Relaxed structures from a DFT study of CO adsorbed on amorphous InGaZnO4 with 6.9 OH per nm²

They can include metastable forms and reference structures, such as a clean host or a free molecule. Learned potentials proposed many of the starting structures, and made any amorphous part.

A slab (CGa12H14In12O56Zn12), relaxed in r2SCAN+rVV10 with the first 49 atoms held:
107
Lattice="10.829 0 0 0.3179 10.7511 0 0 0 29" pbc="T T F"
H 6.159 1.301 5.038
H 9.985 6.903 5
O 6.706 1.677 5.732
H 1.831 8.44 5.737
O 10.09 6.826 5.95
H 6.772 5.285 6.134
O 8.868 9.608 6.05
O 2.513 8.651 6.381
H 3.297 10.146 6.561
Zn 3.717 7.121 6.902
Zn 6.086 3.032 7.03
O 6.423 4.947 6.963
O 2.601 5.678 7.016
In 7.698 0.346 7.124
Zn 0.766 6.134 7.088
Ga 9.493 8.29 7.071
O 3.888 10.652 7.162
O 5.386 7.717 7.442
O 4.489 2.702 8.114
O 0.259 7.92 8.051
O 1.716 3.176 8.243
Zn 1.709 9.127 8.236
Ga 4.83 9.322 8.173
O 7.258 2.042 8.269
In 2.622 1.39 8.402
H 9.552 5.044 8.396
O 10.501 5.272 8.447
O 8.415 7.617 8.45
O 6.345 10.305 8.376
In 3.377 4.463 8.578
In 6.727 6.307 8.645
O 9.246 10.389 8.787
O 0.994 0.127 8.881
O 3.435 8.629 9.243
In 5.629 1.426 9.6
O 8.09 4.944 9.619
O 4.987 5.459 9.582
Ga 10.218 0.599 9.681
O 9.913 2.411 9.734
Zn 8.079 2.971 9.749
In 10.23 7.105 9.838
In 7.68 9.351 9.783
In 0.573 3.853 9.89
O 3.678 0.929 10.12
O 2.184 5.177 10.183
Zn 4.381 7.154 10.381
O 6.287 7.765 10.385
O 6.467 2.804 10.964
Zn 2.419 8.977 10.968
O 0.571 8.475 10.909
O 6.61 0.094 10.967
O 1.531 2.33 11.078
O 10.376 5.496 11.206
Zn 5.645 4.583 11.321
O 9.989 0.339 11.526
Ga 8.669 4.909 11.504
O 8.782 8.323 11.461
Ga 2.884 1.163 11.836
O 3.341 7.348 11.916
Ga 7.126 7.54 12.063
Ga 10.306 9.336 12.116
O 7.166 5.712 12.21
In 2.257 5.506 12.264
O 3.029 10.102 12.322
In 10.809 2.161 12.442
O 8.899 3.251 12.398
In 6.581 1.353 12.551
O 4.134 4.553 12.565
O 4.455 1.592 12.805
Zn 4.166 8.659 13.141
O 6.084 8.53 13.188
O 1.725 1.409 13.463
O 1.084 4.161 13.576
Ga 4.351 3.178 13.703
O 1.37 6.757 13.817
O 10.859 9.7 13.845
O 7.505 0.215 14.036
O 6.242 3.134 13.952
Zn 1.982 10.351 14.204
Ga 8.772 3.455 14.298
H 1.968 7.389 14.274
O 9.33 5.186 14.396
Ga 7.053 9.341 14.549
O 10.078 2.147 14.56
Zn 9.305 0.385 14.732
O 8.437 8.138 14.656
O 3.024 8.752 14.745
Ga 0.361 5.505 14.791
C 6.982 3.053 15.085
In 1.395 2.571 15.171
O 3.489 3.188 15.326
Zn 10.387 8.563 15.346
Ga 8.627 6.513 15.522
H 3.56 8.883 15.539
O 5.874 9.48 15.917
O 1.511 0.658 16.037
H 4.098 2.923 16.029
O 10.427 6.815 16.025
O 6.503 2.797 16.158
O 0.867 4.326 16.223
H 5.891 10.348 16.331
O 10.068 10.218 16.401
H 0.741 0.369 16.549
O 7.28 5.915 16.52
H 6.668 6.62 16.755
H 0.476 4.491 17.084
H 9.419 10.16 17.107

A slab (CGa12H14In12O56Zn12), relaxed in r2SCAN+rVV10 with the first 49 atoms held:
107
Lattice="10.829 0 0 0.3179 10.7511 0 0 0 29" pbc="T T F"
H 6.159 1.301 5.038
H 9.985 6.903 5
O 6.706 1.677 5.732
H 1.831 8.44 5.737
O 10.09 6.826 5.95
H 6.772 5.285 6.134
O 8.868 9.608 6.05
O 2.513 8.651 6.381
H 3.297 10.146 6.561
Zn 3.717 7.121 6.902
Zn 6.086 3.032 7.03
O 6.423 4.947 6.963
O 2.601 5.678 7.016
In 7.698 0.346 7.124
Zn 0.766 6.134 7.088
Ga 9.493 8.29 7.071
O 3.888 10.652 7.162
O 5.386 7.717 7.442
O 4.489 2.702 8.114
O 0.259 7.92 8.051
O 1.716 3.176 8.243
Zn 1.709 9.127 8.236
Ga 4.83 9.322 8.173
O 7.258 2.042 8.269
In 2.622 1.39 8.402
H 9.552 5.044 8.396
O 10.501 5.272 8.447
O 8.415 7.617 8.45
O 6.345 10.305 8.376
In 3.377 4.463 8.578
In 6.727 6.307 8.645
O 9.246 10.389 8.787
O 0.994 0.127 8.881
O 3.435 8.629 9.243
In 5.629 1.426 9.6
O 8.09 4.944 9.619
O 4.987 5.459 9.582
Ga 10.218 0.599 9.681
O 9.913 2.411 9.734
Zn 8.079 2.971 9.749
In 10.23 7.105 9.838
In 7.68 9.351 9.783
In 0.573 3.853 9.89
O 3.678 0.929 10.12
O 2.184 5.177 10.183
Zn 4.381 7.154 10.381
O 6.287 7.765 10.385
O 6.467 2.804 10.964
Zn 2.419 8.977 10.968
O 0.568 8.502 10.88
O 6.586 0.077 10.97
O 1.539 2.362 11.117
O 10.4 5.539 11.214
Zn 5.674 4.576 11.292
Ga 8.678 4.978 11.434
O 8.771 8.321 11.431
O 9.964 0.345 11.522
Ga 2.893 1.192 11.861
O 3.296 7.316 11.904
Ga 7.126 7.544 12.088
Ga 10.278 9.338 12.075
O 8.908 3.3 12.194
O 7.184 5.716 12.215
In 2.304 5.427 12.279
O 3.044 10.108 12.325
In 10.754 2.18 12.447
In 6.532 1.257 12.596
O 4.258 4.604 12.656
O 4.446 1.645 12.877
Zn 4.098 8.614 13.145
O 5.998 8.488 13.182
O 1.635 1.34 13.451
O 0.955 4.063 13.53
Ga 4.724 3.236 13.762
O 10.815 9.62 13.818
O 1.342 6.574 13.854
O 6.593 2.932 14.011
Ga 8.393 3.342 13.996
O 7.427 0.035 14.058
Zn 1.892 10.298 14.177
H 1.865 7.277 14.295
O 9.731 2.101 14.434
O 8.379 7.902 14.393
Ga 7.04 9.17 14.55
O 9.102 4.911 14.57
Zn 9.229 0.302 14.727
O 2.916 8.695 14.736
Ga 0.195 5.344 14.755
In 1.525 2.566 15.091
Zn 10.277 8.405 15.209
O 3.623 3.177 15.272
Ga 8.457 6.388 15.477
H 3.378 8.784 15.576
H 3.699 3.987 15.803
O 10.28 6.674 15.937
O 1.418 0.676 16.006
O 6.121 9.038 16.113
O 0.953 4.274 16.195
O 9.945 10.018 16.337
H 0.647 0.433 16.536
O 7.038 6.183 16.544
H 6.008 9.876 16.569
C 3.949 5.873 16.671
H 6.636 7.056 16.672
H 0.455 4.299 17.017
H 9.287 9.937 17.032
O 3.901 6.855 17.214

A slab (CGa12H14In12O56Zn12), relaxed in r2SCAN+rVV10 with the first 49 atoms held:
107
Lattice="10.829 0 0 0.3179 10.7511 0 0 0 29" pbc="T T F"
H 6.159 1.301 5.038
H 9.985 6.903 5
O 6.706 1.677 5.732
H 1.831 8.44 5.737
O 10.09 6.826 5.95
H 6.772 5.285 6.134
O 8.868 9.608 6.05
O 2.513 8.651 6.381
H 3.297 10.146 6.561
Zn 3.717 7.121 6.902
Zn 6.086 3.032 7.03
O 6.423 4.947 6.963
O 2.601 5.678 7.016
In 7.698 0.346 7.124
Zn 0.766 6.134 7.088
Ga 9.493 8.29 7.071
O 3.888 10.652 7.162
O 5.386 7.717 7.442
O 4.489 2.702 8.114
O 0.259 7.92 8.051
O 1.716 3.176 8.243
Zn 1.709 9.127 8.236
Ga 4.83 9.322 8.173
O 7.258 2.042 8.269
In 2.622 1.39 8.402
H 9.552 5.044 8.396
O 10.501 5.272 8.447
O 8.415 7.617 8.45
O 6.345 10.305 8.376
In 3.377 4.463 8.578
In 6.727 6.307 8.645
O 9.246 10.389 8.787
O 0.994 0.127 8.881
O 3.435 8.629 9.243
In 5.629 1.426 9.6
O 8.09 4.944 9.619
O 4.987 5.459 9.582
Ga 10.218 0.599 9.681
O 9.913 2.411 9.734
Zn 8.079 2.971 9.749
In 10.23 7.105 9.838
In 7.68 9.351 9.783
In 0.573 3.853 9.89
O 3.678 0.929 10.12
O 2.184 5.177 10.183
Zn 4.381 7.154 10.381
O 6.287 7.765 10.385
O 6.467 2.804 10.964
Zn 2.419 8.977 10.968
O 0.565 8.499 10.886
O 6.592 0.079 10.973
O 1.538 2.356 11.109
O 10.395 5.53 11.208
Zn 5.68 4.579 11.29
O 9.965 0.339 11.523
Ga 8.678 4.961 11.453
O 8.767 8.319 11.459
Ga 2.895 1.191 11.863
O 3.305 7.322 11.904
Ga 7.111 7.543 12.072
Ga 10.285 9.334 12.091
O 8.893 3.281 12.223
O 7.181 5.719 12.212
In 2.31 5.435 12.274
O 3.052 10.107 12.321
In 10.751 2.182 12.434
In 6.557 1.28 12.59
O 4.262 4.613 12.653
O 4.454 1.648 12.876
Zn 4.11 8.619 13.147
O 6.017 8.482 13.19
O 1.633 1.335 13.443
O 0.987 4.077 13.514
Ga 4.726 3.242 13.75
O 1.336 6.614 13.821
O 10.811 9.613 13.839
O 6.598 2.961 13.993
O 7.435 0.063 14.073
Ga 8.419 3.363 14.061
Zn 1.906 10.295 14.187
H 1.873 7.291 14.284
O 9.782 2.117 14.445
O 9.148 4.994 14.446
O 8.34 7.982 14.618
Ga 6.982 9.224 14.585
Zn 9.248 0.312 14.715
Ga 0.221 5.376 14.724
O 2.941 8.701 14.74
In 1.49 2.564 15.078
O 3.619 3.182 15.267
Zn 10.269 8.442 15.289
Ga 8.495 6.371 15.506
H 3.466 8.817 15.542
H 3.673 3.965 15.826
O 1.434 0.684 16.011
O 10.312 6.676 15.957
O 5.858 9.231 16.014
O 0.969 4.295 16.165
H 5.785 10.095 16.429
O 9.999 10.094 16.371
H 0.651 0.431 16.521
C 7.657 3.011 16.531
O 7.137 5.854 16.556
H 6.58 6.606 16.786
H 0.512 4.367 17.007
H 9.346 10.036 17.073
O 7.006 2.588 17.346

A slab (CGa12H14In12O56Zn12), relaxed in r2SCAN+rVV10 with the first 49 atoms held:
107
Lattice="10.829 0 0 0.3179 10.7511 0 0 0 29" pbc="T T F"
H 6.159 1.301 5.038
H 9.985 6.903 5
O 6.706 1.677 5.732
H 1.831 8.44 5.737
O 10.09 6.826 5.95
H 6.772 5.285 6.134
O 8.868 9.608 6.05
O 2.513 8.651 6.381
H 3.297 10.146 6.561
Zn 3.717 7.121 6.902
Zn 6.086 3.032 7.03
O 6.423 4.947 6.963
O 2.601 5.678 7.016
In 7.698 0.346 7.124
Zn 0.766 6.134 7.088
Ga 9.493 8.29 7.071
O 3.888 10.652 7.162
O 5.386 7.717 7.442
O 4.489 2.702 8.114
O 0.259 7.92 8.051
O 1.716 3.176 8.243
Zn 1.709 9.127 8.236
Ga 4.83 9.322 8.173
O 7.258 2.042 8.269
In 2.622 1.39 8.402
H 9.552 5.044 8.396
O 10.501 5.272 8.447
O 8.415 7.617 8.45
O 6.345 10.305 8.376
In 3.377 4.463 8.578
In 6.727 6.307 8.645
O 9.246 10.389 8.787
O 0.994 0.127 8.881
O 3.435 8.629 9.243
In 5.629 1.426 9.6
O 8.09 4.944 9.619
O 4.987 5.459 9.582
Ga 10.218 0.599 9.681
O 9.913 2.411 9.734
Zn 8.079 2.971 9.749
In 10.23 7.105 9.838
In 7.68 9.351 9.783
In 0.573 3.853 9.89
O 3.678 0.929 10.12
O 2.184 5.177 10.183
Zn 4.381 7.154 10.381
O 6.287 7.765 10.385
O 6.467 2.804 10.964
Zn 2.419 8.977 10.968
O 0.567 8.509 10.877
O 6.585 0.083 10.963
O 1.535 2.372 11.195
O 10.412 5.535 11.212
Zn 5.69 4.591 11.272
Ga 8.688 4.976 11.432
O 8.778 8.319 11.402
O 9.987 0.35 11.523
Ga 2.893 1.213 11.87
O 3.275 7.332 11.888
Ga 7.149 7.554 12.126
Ga 10.261 9.34 12.062
O 8.932 3.291 12.176
O 7.187 5.714 12.205
In 2.276 5.458 12.264
O 2.997 10.14 12.326
In 10.76 2.148 12.521
In 6.498 1.254 12.591
O 4.25 4.65 12.624
O 4.417 1.693 12.894
O 5.955 8.539 13.126
Zn 4.077 8.605 13.139
O 1.623 1.342 13.616
O 0.979 4.097 13.564
Ga 4.759 3.305 13.728
O 1.209 6.672 13.735
O 10.749 9.643 13.816
O 7.364 0.029 14.036
O 6.592 2.949 13.987
Ga 8.382 3.351 13.964
Zn 1.838 10.225 14.068
H 1.778 7.315 14.214
O 8.275 7.859 14.211
O 9.674 2.098 14.452
O 9.107 4.93 14.487
Ga 6.979 9.171 14.531
Ga 10.985 5.434 14.715
O 2.873 8.648 14.688
Zn 9.126 0.337 14.783
In 1.628 2.757 15.129
Zn 10.139 8.436 15.164
O 3.725 3.329 15.291
Ga 8.363 6.382 15.359
H 3.316 8.743 15.539
H 3.842 4.127 15.821
O 10.154 6.723 15.9
O 5.996 8.945 16.039
O 1.054 4.577 16.179
O 1.449 10.734 16.232
O 6.899 6.074 16.327
O 9.355 9.878 16.285
H 6.428 6.918 16.422
C 1.104 1.149 16.603
H 6.332 9.484 16.761
H 0.675 4.851 17.018
H 9.918 10.108 17.03
O 0.628 1.359 17.849
H 0.628 2.309 18.02
